Relaxed structures: Fm-3m NaBr(110) on I4/mmm Dy2O2Te(103)

4 cells of NaBr(110) on 3 of Dy2O2Te(103), with [1-11] along [3-3-1]; the film is strained by +2.2% and −0.7% in the plane and −0.8% along its normal. The learned potential PET-MAD placed the film on the substrate, for up to three pairs of terminations. DFT then relaxed up to 6 Å on each side of the interface, with the rest of the substrate held and the rest of the film rigid, and the same atoms of each slab alone.

The interface (36 Br, 48 Dy, 36 Na, 48 O and 24 Te atoms), relaxed in r2SCAN+rVV10:
192
Lattice="-5.8478 -8.5114 0 5.8478 -8.5114 0 0 0 53.76" pbc="T T F"
O -1.948 -10.447 6.826
O 1.951 -10.447 6.826
O 0.001 -1.936 6.826
Te -0.007 -15.271 7.487
Dy -3.901 -9.66 7.543
Dy -0.003 -9.66 7.543
Dy 3.896 -9.66 7.543
Te -1.957 -6.76 7.487
Te 1.942 -6.76 7.487
Dy -1.951 -12.55 7.609
Dy 1.947 -12.55 7.609
Dy -0.002 -4.039 7.609
O -0.001 -11.735 8.268
O -1.95 -3.223 8.268
O 1.948 -3.223 8.268
O -1.949 -13.018 9.727
O 1.949 -13.018 9.727
O 0 -4.506 9.727
Te -1.947 -9.447 10.33
Te 1.951 -9.447 10.33
Dy -3.9 -6.677 10.29
Dy -0.001 -6.677 10.29
Dy 3.897 -6.677 10.29
Te 0.002 -0.936 10.33
Dy -0.001 -12.256 10.471
Dy -1.95 -3.745 10.471
Dy 1.948 -3.745 10.471
O 0 -14.386 11.08
O -1.949 -5.875 11.08
O 1.949 -5.875 11.08
O -3.898 -7.216 12.481
O 0 -7.216 12.481
O 3.899 -7.216 12.481
Dy 0 -14.939 13.227
Te -1.949 -12.142 13.189
Te 1.949 -12.142 13.189
Dy -3.899 -9.344 13.152
Dy 0 -9.344 13.152
Dy 3.899 -9.344 13.152
Dy -1.949 -6.428 13.227
Dy 1.949 -6.428 13.227
Te 0 -3.63 13.189
O -1.949 -8.556 13.897
O 1.949 -8.556 13.897
O 0 -0.044 13.897
O -3.898 -9.895 15.314
O 0 -9.895 15.314
O 3.898 -9.895 15.314
Dy 0 -12.023 15.984
Te -3.898 -6.309 16.022
Te 0 -6.309 16.022
Te 3.899 -6.309 16.022
Dy -1.949 -3.511 15.984
Dy 1.949 -3.511 15.984
Dy -1.949 -9.106 16.059
Dy 1.949 -9.106 16.059
Dy 0 -0.595 16.059
O -1.949 -11.234 16.73
O 1.949 -11.234 16.73
O 0 -2.723 16.73
O 0 -12.573 18.146
O -1.949 -4.062 18.146
O 1.949 -4.062 18.146
Dy 0 -14.701 18.817
Dy -1.949 -6.19 18.817
Dy 1.949 -6.19 18.817
Dy -1.949 -11.785 18.892
Dy 1.949 -11.785 18.892
Te -3.899 -8.987 18.855
Te 0 -8.987 18.855
Te 3.899 -8.987 18.855
Dy 0 -3.273 18.892
O -1.949 -13.913 19.563
O 1.949 -13.913 19.563
O 0 -5.401 19.563
O 0 -15.252 20.979
O -1.949 -6.74 20.979
O 1.949 -6.74 20.979
Dy -1.949 -8.868 21.65
Dy 1.949 -8.868 21.65
Dy 0 -0.357 21.65
Te 0 -11.666 21.687
Dy -3.899 -5.952 21.725
Dy 0 -5.952 21.725
Dy 3.898 -5.952 21.725
Te -1.949 -3.154 21.687
Te 1.949 -3.154 21.687
O -3.898 -8.08 22.395
O 0 -8.08 22.395
O 3.898 -8.08 22.395
O 1.951 -9.464 23.771
O -1.948 -9.437 23.802
O 0.007 -0.876 23.828
Dy 1.975 -11.588 24.449
Te 1.962 -5.751 24.41
Dy 0.011 -2.996 24.412
Dy -1.97 -11.563 24.464
Te -1.979 -5.843 24.508
Dy 0.016 -8.673 24.567
Dy -3.877 -8.61 24.583
Dy 3.871 -8.627 24.581
Te -0.002 -14.444 24.726
O 0.019 -10.844 25.172
O 3.881 -10.777 25.182
O -3.883 -10.74 25.202
O -0.01 -3.498 26.555
O 1.976 -12.164 26.683
O -1.942 -12.094 26.671
Dy 0.036 -5.644 27.025
Te 1.934 -8.424 27.139
Dy 0.027 -11.341 27.287
Dy 3.908 -11.282 27.331
Dy -3.91 -11.245 27.352
Te -1.812 -8.546 27.407
Dy 3.809 -5.665 27.44
Dy -3.831 -5.67 27.583
Te -0.045 -0.149 27.699
O 1.84 -4.855 27.891
O -1.77 -4.91 28.075
O -0.031 -13.408 28.228
Br 2.476 -10.815 30.096
Na -0.747 -5.886 30.224
Br -3.331 -10.71 30.319
Na -0.296 -14.439 30.373
Br 2.836 -6.321 30.401
Br -3.469 -6.336 30.486
Na -0.355 -1.565 30.5
Na -0.495 -10.139 30.561
Br -0.397 -3.962 32.337
Na 2.527 -12.594 32.407
Br -0.368 -12.404 32.448
Na -3.315 -8.399 32.438
Na 2.582 -8.325 32.363
Br -0.365 -8.108 32.395
Na 2.554 -4.197 32.362
Br 5.49 -8.238 32.563
Br 2.553 -10.401 34.448
Na -0.369 -14.602 34.522
Br -3.281 -10.439 34.48
Na -0.365 -10.35 34.528
Br 2.546 -6.157 34.514
Br -3.283 -6.149 34.503
Na -0.367 -6.081 34.506
Na -0.362 -1.89 34.524
Br -0.366 -12.518 36.571
Na 2.558 -12.518 36.571
Na -3.289 -8.262 36.571
Br -0.366 -8.262 36.571
Na 2.558 -8.262 36.571
Br 5.482 -8.262 36.571
Br -0.365 -4.006 36.571
Na 2.558 -4.006 36.571
Na -0.365 -14.646 38.637
Br -3.289 -10.39 38.637
Na -0.366 -10.39 38.637
Br 2.558 -10.39 38.637
Br -3.289 -6.134 38.637
Na -0.366 -6.134 38.637
Br 2.558 -6.134 38.637
Na -0.365 -1.878 38.637
Br -0.366 -12.518 40.703
Na 2.558 -12.518 40.703
Na -3.289 -8.262 40.703
Br -0.366 -8.262 40.703
Na 2.558 -8.262 40.703
Br 5.482 -8.262 40.703
Br -0.365 -4.006 40.703
Na 2.558 -4.006 40.703
Na -0.367 -14.644 42.738
Na -0.367 -10.388 42.738
Na -0.367 -6.133 42.738
Na -0.368 -1.877 42.738
Br -3.289 -10.391 42.785
Br 2.559 -10.391 42.785
Br -3.289 -6.136 42.785
Br 2.559 -6.136 42.785
Br -0.362 -12.516 44.8
Br -0.362 -8.26 44.8
Br 5.486 -8.26 44.8
Br -0.362 -4.004 44.8
Na 2.564 -12.515 44.934
Na -3.284 -8.259 44.934
Na 2.564 -8.259 44.934
Na 2.564 -4.004 44.934
Na -0.363 -14.643 46.699
Na -0.363 -10.388 46.699
Na -0.363 -6.132 46.699
Na -0.363 -1.876 46.699
Br -3.285 -10.391 46.937
Br 2.562 -10.391 46.937
Br -3.285 -6.135 46.937
Br 2.562 -6.135 46.937

The strained slab of Fm-3m NaBr(110) alone (36 Br and 36 Na atoms), relaxed in r2SCAN+rVV10:
72
Lattice="-5.8478 -8.5114 0 5.8478 -8.5114 0 0 0 30.24" pbc="T T F"
Br -3.269 -10.398 6.822
Br 2.579 -10.398 6.82
Br -3.268 -6.138 6.822
Br 2.58 -6.138 6.82
Na -0.345 -14.643 7.051
Na -0.348 -10.393 7.053
Na -0.346 -6.133 7.052
Na -0.347 -1.881 7.052
Na 2.58 -12.521 8.817
Na -3.267 -8.262 8.811
Na 2.58 -8.267 8.804
Na 2.581 -4.011 8.816
Br -0.344 -12.52 8.957
Br -0.345 -8.262 8.954
Br 5.502 -8.263 8.954
Br -0.346 -4.008 8.957
Na -0.347 -14.646 11.021
Br -3.267 -10.393 10.975
Na -0.345 -10.39 11.019
Br 2.577 -10.392 10.975
Br -3.269 -6.137 10.976
Na -0.345 -6.136 11.02
Br 2.578 -6.137 10.974
Na -0.345 -1.879 11.021
Br -0.344 -12.52 13.054
Na 2.58 -12.52 13.054
Na -3.268 -8.264 13.054
Br -0.344 -8.264 13.054
Na 2.58 -8.264 13.054
Br 5.504 -8.264 13.054
Br -0.344 -4.008 13.054
Na 2.58 -4.008 13.054
Na -0.344 -14.648 15.12
Br -3.268 -10.392 15.12
Na -0.344 -10.392 15.12
Br 2.58 -10.392 15.12
Br -3.268 -6.136 15.12
Na -0.344 -6.136 15.12
Br 2.58 -6.136 15.12
Na -0.344 -1.88 15.12
Br -0.344 -12.52 17.186
Na 2.58 -12.52 17.186
Na -3.268 -8.264 17.186
Br -0.344 -8.264 17.186
Na 2.58 -8.264 17.186
Br 5.504 -8.264 17.186
Br -0.344 -4.008 17.186
Na 2.58 -4.008 17.186
Na -0.346 -14.646 19.221
Na -0.346 -10.39 19.221
Na -0.346 -6.135 19.221
Na -0.346 -1.879 19.221
Br -3.268 -10.393 19.268
Br 2.58 -10.393 19.268
Br -3.268 -6.138 19.268
Br 2.58 -6.138 19.268
Br -0.341 -12.518 21.283
Br -0.341 -8.262 21.283
Br 5.507 -8.262 21.283
Br -0.341 -4.006 21.283
Na 2.585 -12.517 21.417
Na -3.263 -8.262 21.417
Na 2.585 -8.262 21.417
Na 2.585 -4.006 21.417
Na -0.342 -14.646 23.182
Na -0.342 -10.39 23.182
Na -0.342 -6.134 23.182
Na -0.342 -1.878 23.182
Br -3.264 -10.393 23.42
Br 2.584 -10.393 23.42
Br -3.264 -6.137 23.42
Br 2.584 -6.137 23.42
